Relaxed surfaces of PbPd9 (Cmmm)

Miller indices refer to the conventional cell with roughly a = 4.0 Å, b = 19.9 Å, c = 4.0 Å. A slab's termination, or an adsorbate's site, needn't be the most stable one. Unless it was free, the lattice is the bulk crystal's, which may come from another functional.

A (010) slab (2 Pb and 18 Pd atoms, net moment 0.9 μB), relaxed in r2SCAN with the first 8 atoms held:
20
Lattice="4.0076 0 0 0 4.0072 0 0 0 31.9292" pbc="T T F"
Pd 2.004 0 12.923
Pd 0 2.004 12.921
Pb 0 0 14.951
Pd 2.004 2.004 14.951
Pd 2.004 0 16.978
Pd 0 2.004 16.981
Pd 0 0 18.897
Pd 2.004 2.004 18.887
Pd 0 0 7.294
Pd 2.004 2.004 7.29
Pd 2.004 0 9.137
Pd 0 2.004 9.136
Pd 0 0 11.002
Pd 2.004 2.004 11.012
Pd 2.004 0 20.802
Pd 0 2.004 20.758
Pd 0 0 22.692
Pd 2.004 2.004 22.695
Pd 2.004 0 24.619
Pb 0 2.004 24.769

A (131) slab (8 Pb and 72 Pd atoms), relaxed in r2SCAN:
80
Lattice="5.6673 0 0 -2.8344 21.306 0 0 0 24.2704" pbc="T T F"
Pd 0.002 3.505 7.438
Pd 2.835 3.496 7.435
Pd 1.418 14.15 7.435
Pd -1.415 14.158 7.438
Pd 1.416 1.204 7.823
Pd 4.256 1.201 7.809
Pd -0.002 11.857 7.823
Pd 2.838 11.855 7.809
Pb 1.421 9.458 8.006
Pb 0.004 20.111 8.006
Pd 4.256 9.501 8.224
Pd 2.838 20.154 8.224
Pd 0.011 7.101 8.707
Pd 2.827 7.1 8.711
Pd -1.406 17.754 8.707
Pd 1.409 17.753 8.711
Pd 1.419 4.834 9.309
Pd 4.252 4.847 9.304
Pd 0.001 15.487 9.309
Pd 2.834 15.5 9.304
Pd -0.005 2.461 9.881
Pd 2.842 2.474 9.88
Pd -1.422 13.114 9.881
Pd 1.424 13.127 9.88
Pd 1.432 0.109 10.324
Pd 4.237 0.104 10.316
Pd 0.015 10.762 10.324
Pd 2.82 10.757 10.316
Pd 1.417 8.374 10.78
Pb 4.251 8.365 10.792
Pd 0 19.028 10.78
Pb 2.834 19.018 10.792
Pd -0.002 5.99 11.369
Pd 2.834 5.987 11.374
Pd -1.42 16.643 11.369
Pd 1.417 16.64 11.374
Pd 1.418 3.656 11.891
Pd 4.25 3.671 11.906
Pd 0.001 14.309 11.891
Pd 2.832 14.324 11.906
Pd -0.001 1.344 12.38
Pd 2.835 1.329 12.365
Pd -1.418 11.997 12.38
Pd 1.418 11.982 12.365
Pd 0.003 9.663 12.901
Pd 2.834 9.666 12.897
Pd -1.414 20.316 12.901
Pd 1.417 20.319 12.897
Pb 1.417 7.288 13.478
Pd 4.251 7.279 13.49
Pb 0 17.941 13.478
Pd 2.834 17.932 13.49
Pd -0.015 4.891 13.946
Pd -1.432 15.544 13.946
Pd 2.848 4.896 13.954
Pd 1.431 15.549 13.954
Pd 1.422 2.539 14.39
Pd 4.243 2.526 14.39
Pd 0.005 13.192 14.39
Pd 2.826 13.179 14.39
Pd -0.001 0.166 14.962
Pd 2.834 0.153 14.966
Pd -1.418 10.819 14.962
Pd 1.416 10.806 14.966
Pd -0.011 8.552 15.563
Pd 2.841 8.553 15.559
Pd -1.428 19.205 15.563
Pd 1.424 19.206 15.559
Pd 1.412 6.152 16.047
Pd -0.005 16.805 16.047
Pb 4.247 6.195 16.264
Pb 2.829 16.848 16.264
Pd 0.002 3.796 16.447
Pd -1.415 14.449 16.447
Pd 2.829 3.799 16.461
Pd 1.412 14.452 16.461
Pd 1.416 1.495 16.832
Pd 4.25 1.504 16.835
Pd -0.001 12.148 16.832
Pd 2.833 12.157 16.835
